Relaxed surfaces of V5Mg2B12 (R-3m)

Miller indices refer to the conventional cell with roughly a = 3.0 Å, c = 63.5 Å. A slab's termination, or an adsorbate's site, needn't be the most stable one. Unless it was free, the lattice is the bulk crystal's, which may come from another functional.

A (0001) slab (12 B, 2 Mg and 5 V atoms), relaxed in PBEsol:
19
Lattice="2.9911 0 0 -1.4956 2.5904 0 0 0 33.0706" pbc="T T F"
Mg 0 0 7.223
B 1.496 0.863 9.056
B 0 1.727 9.056
V 0 0 10.599
B 1.496 0.863 12.061
B 0 1.727 12.061
V 0 0 13.556
B 1.496 0.863 15.043
B 0 1.727 15.043
V 0 0 16.535
B 1.496 0.863 18.028
B 0 1.727 18.028
V 0 0 19.514
B 1.496 0.863 21.01
B 0 1.727 21.01
V 0 0 22.472
B 1.496 0.863 24.014
B 0 1.727 24.014
Mg 0 0 25.847

A (0 1 -1 11) slab (60 B, 10 Mg and 25 V atoms), relaxed in PBEsol:
95
Lattice="2.9911 0 0 1.4956 23.1388 0 0 0 26.2854" pbc="T T F"
Mg 1.496 9.049 7.104
B 1.496 17.592 7.499
B 1.496 1.033 7.595
V 2.991 2.591 7.605
B 2.991 7.312 7.678
B 2.991 17.306 7.96
B 2.991 0.539 8.16
B 1.496 6.955 8.284
V 1.496 15.646 8.418
B 2.991 14.067 8.45
B 1.496 20.452 8.623
V 2.991 22.091 8.625
B 1.496 3.727 8.729
V 2.991 5.428 8.779
Mg 2.991 11.628 8.904
B 1.496 13.561 9.043
B 2.991 20 9.245
B 2.991 3.363 9.582
V 1.496 18.362 9.557
B 2.991 16.658 9.659
V 1.496 1.659 9.792
Mg 2.991 8.407 9.82
B 1.496 23.096 9.885
B 1.496 6.403 10.052
B 1.496 16.278 10.453
V 2.991 14.569 10.642
B 1.496 12.829 10.662
B 2.991 22.739 10.683
B 2.991 6.097 10.85
V 1.496 21.041 10.836
B 2.991 19.35 10.919
V 1.496 4.347 11.007
B 2.991 2.662 11.171
Mg 1.496 10.495 11.511
B 2.991 12.456 11.46
B 1.496 18.976 11.703
B 1.496 2.3 11.948
V 2.991 17.275 11.867
B 1.496 15.549 12.012
V 2.991 0.578 12.101
B 2.991 22.013 12.241
Mg 1.496 7.371 12.305
B 2.991 5.379 12.437
B 2.991 15.187 12.779
V 1.496 13.49 12.931
B 1.496 21.649 13.012
B 2.991 11.727 13.051
V 2.991 19.949 13.143
B 1.496 5.032 13.234
B 1.496 18.248 13.273
V 2.991 3.269 13.354
B 1.496 1.572 13.506
B 1.496 11.38 13.848
Mg 2.991 9.388 13.98
B 2.991 17.885 14.045
V 1.496 16.181 14.185
B 2.991 1.209 14.274
B 2.991 14.459 14.337
V 2.991 22.623 14.419
B 1.496 20.922 14.583
B 1.496 4.303 14.826
Mg 2.991 6.264 14.774
B 1.496 14.097 15.114
V 2.991 12.412 15.279
B 1.496 10.662 15.436
V 1.496 18.857 15.449
B 2.991 20.547 15.366
V 1.496 2.19 15.644
B 2.991 3.93 15.623
B 2.991 17.158 15.603
B 2.991 0.481 15.833
B 2.991 10.356 16.234
B 1.496 16.802 16.4
Mg 1.496 8.352 16.466
V 2.991 15.1 16.494
B 1.496 0.101 16.626
B 1.496 13.396 16.703
V 1.496 21.535 16.728
B 2.991 19.898 17.041
B 2.991 3.198 17.243
Mg 1.496 5.131 17.381
V 1.496 11.331 17.507
B 2.991 13.032 17.556
V 2.991 17.807 17.661
B 1.496 19.446 17.662
B 1.496 2.692 17.835
V 2.991 1.113 17.868
B 2.991 9.803 18.001
B 1.496 16.22 18.125
B 2.991 22.592 18.325
B 1.496 9.447 18.607
V 1.496 14.168 18.68
B 2.991 15.726 18.691
B 1.496 22.305 18.787
Mg 2.991 7.71 19.182

A (1 0 -1 10) slab (60 B, 10 Mg and 25 V atoms), relaxed in PBEsol:
95
Lattice="2.9911 0 0 0 22.798 0 0 0 26.4775" pbc="T T F"
Mg 0 4.19 7.113
B 0 9.768 7.339
V 1.496 20.789 7.52
B 1.496 15.997 7.632
B 0 22.353 7.582
B 1.496 9.957 7.824
B 0 16.287 8.104
B 1.496 0.012 8.17
V 0 11.558 8.498
B 1.496 13.163 8.604
V 1.496 17.892 8.61
B 0 19.594 8.603
V 0 1.55 8.73
B 1.496 3.196 8.787
Mg 0 8.346 9.2
B 0 13.547 9.26
B 0 3.595 9.544
Mg 1.496 5.56 9.544
B 1.496 19.918 9.462
B 1.496 10.4 9.635
V 1.496 15.156 9.655
V 0 21.617 9.747
B 0 16.853 9.82
B 1.496 0.515 9.94
B 0 10.67 10.47
B 1.496 17.176 10.63
B 0 0.847 10.748
V 1.496 12.424 10.789
V 0 18.884 10.869
V 1.496 2.539 10.971
B 0 14.089 10.96
B 0 4.294 11.148
B 1.496 20.577 11.077
B 1.496 14.413 11.761
B 1.496 4.644 11.946
Mg 1.496 9.3 11.874
B 0 20.906 11.872
V 0 16.12 12.002
Mg 0 6.607 12.066
B 0 11.284 12.098
V 1.496 22.608 12.115
B 1.496 17.823 12.221
B 0 1.524 12.335
B 1.496 11.612 12.914
B 0 18.15 13.011
B 1.496 1.856 13.117
V 0 13.372 13.136
V 1.496 19.855 13.239
V 0 3.539 13.342
B 1.496 15.055 13.361
B 0 21.56 13.467
B 1.496 5.299 13.564
B 0 15.388 14.143
B 1.496 21.886 14.256
B 0 5.627 14.38
Mg 0 10.304 14.411
V 1.496 17.101 14.362
V 0 0.791 14.475
B 1.496 12.267 14.531
Mg 1.496 7.611 14.604
B 0 18.804 14.605
B 1.496 2.499 14.716
B 0 12.618 15.329
B 1.496 19.133 15.401
B 0 2.823 15.517
V 1.496 14.372 15.506
V 0 20.825 15.608
V 1.496 4.487 15.688
B 0 16.064 15.729
B 1.496 22.534 15.847
B 0 6.241 16.007
B 1.496 16.397 16.537
B 0 0.059 16.658
V 0 18.092 16.731
V 1.496 1.755 16.823
B 1.496 6.511 16.843
Mg 1.496 11.351 16.933
B 0 13.317 16.934
B 1.496 19.791 17.016
B 0 3.365 17.217
Mg 0 8.566 17.277
B 1.496 13.716 17.691
V 0 15.362 17.747
B 1.496 3.749 17.874
B 0 20.115 17.874
V 1.496 21.817 17.867
V 0 5.354 17.979
B 1.496 16.899 18.308
B 0 0.624 18.374
B 1.496 6.955 18.654
B 1.496 0.914 18.846
B 0 17.356 18.896
V 1.496 18.921 18.958
B 0 7.143 19.139
Mg 0 12.721 19.364

A (10-17) slab (60 B, 10 Mg and 25 V atoms), relaxed in PBEsol:
95
Lattice="2.9911 0 0 -1.4956 21.9482 0 0 0 27.0196" pbc="T T F"
B 1.496 4.468 7.486
B 1.496 17.251 7.538
V 0 0.084 7.908
B 0 4.705 7.95
V 0 12.758 7.987
B 0 17.489 8.04
B 1.496 1.631 8.12
Mg 1.496 6.724 8.181
B 1.496 14.308 8.18
Mg 0 9.624 8.319
V 1.496 19.04 8.704
B 0 1.961 8.844
B 1.496 11.503 8.944
B 0 14.637 8.905
B 0 20.736 8.866
V 1.496 3.516 9.426
V 1.496 16.21 9.458
B 0 5.246 9.655
B 0 11.662 9.807
B 0 17.88 9.801
B 1.496 20.969 9.754
V 1.496 0.706 10.204
V 1.496 13.38 10.281
B 1.496 5.517 10.498
B 0 2.351 10.593
B 1.496 18.124 10.639
B 0 15.021 10.651
Mg 0 7.45 10.797
Mg 1.496 10.169 11.048
V 0 19.796 11.05
B 1.496 2.61 11.419
B 1.496 21.464 11.429
B 0 12.123 11.489
B 1.496 15.259 11.482
V 0 4.278 11.803
V 0 16.932 11.892
B 1.496 6.001 12.173
B 1.496 12.359 12.331
B 1.496 18.605 12.289
B 0 21.71 12.255
V 0 1.429 12.679
V 0 14.092 12.746
B 0 6.242 13.022
B 1.496 3.113 13.062
B 1.496 15.733 13.142
B 0 18.846 13.111
Mg 1.496 8.184 13.371
V 1.496 20.521 13.51
Mg 0 10.911 13.648
B 1.496 0.249 13.909
B 0 3.362 13.878
B 1.496 12.853 13.998
B 0 15.982 13.958
V 1.496 5.002 14.273
V 1.496 17.665 14.34
B 0 0.49 14.731
B 0 6.736 14.688
B 0 13.094 14.846
B 0 19.333 14.765
V 1.496 2.162 15.127
V 1.496 14.817 15.216
B 0 3.836 15.538
B 1.496 6.972 15.53
B 0 16.485 15.6
B 1.496 19.579 15.59
Mg 0 8.925 15.971
V 0 21.247 15.969
Mg 1.496 11.645 16.222
B 0 0.971 16.38
B 1.496 4.073 16.369
B 1.496 16.743 16.427
B 0 13.578 16.521
V 0 5.714 16.738
V 0 18.389 16.816
B 1.496 1.214 17.218
B 1.496 7.433 17.213
B 1.496 20.074 17.266
B 1.496 13.849 17.364
V 0 2.885 17.562
V 0 15.579 17.594
B 1.496 4.458 18.114
B 0 7.592 18.075
B 1.496 17.134 18.175
B 0 20.307 18.153
V 0 0.055 18.316
Mg 1.496 9.47 18.701
B 0 4.787 18.839
Mg 0 12.371 18.838
B 0 17.464 18.9
B 1.496 1.606 18.979
V 1.496 6.336 19.033
B 1.496 14.39 19.07
V 1.496 19.011 19.112
B 0 1.844 19.482
B 0 14.626 19.534

A (10-17) slab (60 B, 10 Mg and 25 V atoms), relaxed in PBEsol with the first 53 atoms held:
95
Lattice="2.9911 0 0 -1.4956 21.9482 0 0 0 30.303" pbc="T T F"
V 1.496 0.725 11.84
V 1.496 13.389 11.805
B 0 15.035 12.232
B 1.496 18.136 12.242
B 0 2.394 12.26
B 1.496 5.523 12.262
Mg 0 7.471 12.603
Mg 1.496 10.197 12.72
V 0 19.808 12.661
B 1.496 2.633 13.09
B 0 12.145 13.06
B 1.496 15.274 13.062
B 1.496 21.48 13.08
V 0 4.279 13.517
V 0 16.943 13.482
B 1.496 5.995 13.924
B 1.496 12.386 13.889
B 1.496 18.612 13.902
B 0 21.718 13.911
V 0 1.439 14.331
V 0 14.103 14.296
B 1.496 15.748 14.722
B 0 18.849 14.732
B 1.496 3.108 14.751
B 0 6.236 14.753
Mg 1.496 8.184 15.093
Mg 0 10.911 15.21
V 1.496 20.521 15.151
B 1.496 0.245 15.571
B 0 3.346 15.581
B 1.496 12.858 15.55
B 0 15.987 15.552
V 1.496 4.992 16.007
V 1.496 17.656 15.972
B 0 0.483 16.401
B 0 6.709 16.414
B 0 13.1 16.379
B 0 19.325 16.392
V 1.496 2.152 16.821
V 1.496 14.816 16.786
B 0 3.821 17.241
B 1.496 6.95 17.243
B 0 16.462 17.213
B 1.496 19.563 17.223
Mg 0 8.897 17.583
V 0 21.235 17.642
Mg 1.496 11.624 17.7
B 0 13.572 18.041
B 1.496 16.7 18.042
B 0 0.959 18.061
B 1.496 4.06 18.071
V 0 5.705 18.498
V 0 18.369 18.463
B 0 1.119 7.496
B 1.496 1.338 7.997
B 1.496 20.116 8.296
V 0 2.901 8.708
B 0 20.278 8.851
B 1.496 4.455 9.015
B 1.496 17.19 9.173
V 0 0.04 9.4
B 0 4.849 9.687
B 0 17.262 9.723
B 1.496 1.699 9.768
Mg 1.496 6.761 9.934
Mg 0 9.78 9.948
V 1.496 19.109 10.211
B 0 1.932 10.607
B 1.496 11.504 10.641
B 0 20.762 10.568
V 1.496 3.593 11.086
V 1.496 16.32 11.121
B 0 11.863 11.223
B 0 5.289 11.408
B 0 17.889 11.407
B 1.496 21 11.403
B 1.496 13.809 18.897
B 1.496 20.042 18.92
B 1.496 1.222 18.961
V 0 2.823 19.099
B 1.496 7.243 19.067
V 0 15.502 19.218
B 0 7.595 19.667
B 1.496 17.163 19.688
B 0 20.312 19.799
V 1.496 21.903 19.933
Mg 1.496 9.315 20.361
Mg 0 12.348 20.37
B 0 17.409 20.514
B 1.496 14.266 20.618
V 1.496 18.989 20.857
B 0 14.662 21.299
V 1.496 16.203 21.613
B 0 17.891 22.237
B 1.496 18.012 22.758

A (10-14) slab (60 B, 10 Mg and 25 V atoms), relaxed in PBEsol with the first 49 atoms held:
95
Lattice="2.9911 0 0 0 21.3803 0 0 0 29.638" pbc="T T F"
B 0 19.35 11.652
V 1.496 2.523 11.781
B 1.496 13.304 11.766
B 0 7.096 11.908
B 0 16.412 12.133
V 1.496 20.962 12.263
B 0 4.132 12.393
B 0 13.447 12.618
V 1.496 18.02 12.744
B 1.496 7.239 12.759
B 0 1.194 12.874
B 1.496 4.272 13.245
V 1.496 15.105 13.221
Mg 0 9.134 13.324
B 0 19.629 13.356
B 1.496 1.333 13.726
Mg 1.496 11.828 13.758
B 0 16.69 13.837
V 0 5.857 13.86
B 1.496 19.768 14.208
V 0 2.942 14.337
B 0 13.723 14.323
B 1.496 7.514 14.464
B 1.496 16.83 14.689
V 0 0 14.819
B 1.496 4.55 14.949
B 1.496 13.866 15.174
B 0 7.657 15.315
V 0 18.439 15.301
B 1.496 1.612 15.43
B 0 4.691 15.801
V 0 15.523 15.778
Mg 1.496 9.552 15.88
B 1.496 20.048 15.912
B 0 1.751 16.282
Mg 0 12.247 16.314
V 1.496 6.275 16.417
B 1.496 17.108 16.393
B 0 20.187 16.764
V 1.496 3.36 16.894
B 1.496 14.141 16.879
B 0 7.933 17.02
B 0 17.248 17.245
V 1.496 0.418 17.375
B 0 4.969 17.505
B 0 14.284 17.73
B 1.496 8.076 17.872
V 1.496 18.857 17.857
B 0 2.03 17.986
B 0 3.371 7.555
B 1.496 3.429 8.087
V 0 5.031 8.904
V 0 2.184 9.33
B 0 13.202 9.329
B 1.496 6.519 9.402
B 1.496 3.711 9.856
B 1.496 13.274 9.873
V 0 20.567 9.909
B 0 6.825 10.131
B 1.496 0.749 10.226
V 0 17.636 10.394
Mg 1.496 8.661 10.601
B 0 3.858 10.706
B 1.496 19.203 10.733
V 0 14.65 10.837
Mg 0 11.448 10.941
B 0 0.915 11.132
B 1.496 16.283 11.211
V 1.496 5.451 11.368
V 1.496 15.924 18.299
B 1.496 5.131 18.423
Mg 0 9.956 18.506
B 0 20.467 18.486
B 1.496 2.182 18.847
V 0 6.789 18.841
B 0 17.522 18.945
Mg 1.496 12.666 18.972
V 0 3.705 19.32
B 1.496 20.607 19.343
B 0 14.549 19.483
B 1.496 8.171 19.71
B 1.496 17.651 19.807
V 0 0.828 19.884
B 1.496 14.747 20.298
B 0 8.429 20.356
V 0 19.256 20.364
B 1.496 2.603 20.597
V 0 16.35 20.726
B 1.496 20.89 21.104
B 0 2.598 21.151
Mg 1.496 10.022 21.302
Mg 0 13.274 21.623
B 1.496 17.804 21.612
B 0 20.985 21.675
B 0 17.964 22.137

A (01-12) slab (48 B, 8 Mg and 20 V atoms), relaxed in PBEsol with the first 32 atoms held:
76
Lattice="2.9911 0 0 0 21.1701 0 0 0 26.4792" pbc="T T F"
B 0 3.892 11.209
V 1.496 14.621 11.221
B 0 6.888 11.454
V 1.496 17.565 11.461
V 1.496 20.536 11.705
V 1.496 2.337 11.948
B 0 13.014 11.955
V 1.496 5.281 12.189
B 0 16.01 12.201
B 0 18.979 12.444
Mg 1.496 8.591 12.46
B 0 0.783 12.687
B 1.496 12.947 12.816
B 0 3.75 12.93
B 1.496 15.941 13.061
B 0 6.744 13.175
B 1.496 18.908 13.304
B 1.496 0.712 13.548
Mg 0 11.1 13.531
B 1.496 3.681 13.79
V 0 14.41 13.802
B 1.496 6.677 14.036
V 0 17.354 14.043
V 0 20.325 14.286
V 0 2.126 14.53
B 1.496 12.803 14.537
V 0 5.07 14.771
B 1.496 15.799 14.782
Mg 0 8.379 15.041
B 1.496 18.767 15.025
B 1.496 0.571 15.269
B 0 12.736 15.398
B 0 19.385 7.553
B 0 4.194 8.044
B 1.496 19.341 8.093
B 1.496 4.121 8.574
V 0 14.768 8.852
V 0 17.825 8.998
V 0 20.681 9.232
B 1.496 13.377 9.391
V 0 2.603 9.478
B 1.496 16.23 9.538
Mg 0 8.596 9.692
V 0 5.471 9.751
B 1.496 19.193 9.872
B 1.496 1.006 10.014
B 0 13.132 10.19
B 1.496 3.96 10.355
B 0 16.165 10.453
B 1.496 6.896 10.585
Mg 1.496 11.297 10.746
B 0 19.119 10.73
B 0 0.929 10.913
B 1.496 3.532 15.551
B 0 15.742 15.644
B 1.496 6.561 15.77
B 0 18.69 15.953
B 0 0.498 16.124
Mg 1.496 10.906 16.239
V 1.496 14.179 16.331
B 0 3.459 16.453
V 1.496 17.092 16.486
B 0 6.46 16.633
V 1.496 20.167 16.743
V 1.496 1.867 16.993
V 1.496 4.953 17.202
B 0 12.712 17.184
B 0 15.727 17.459
B 0 0.345 17.9
Mg 1.496 8.198 17.895
B 1.496 12.67 17.925
B 1.496 15.553 17.995
B 1.496 0.295 18.433
B 0 6.13 18.46
B 1.496 6.11 18.985
Mg 0 11.231 19.042
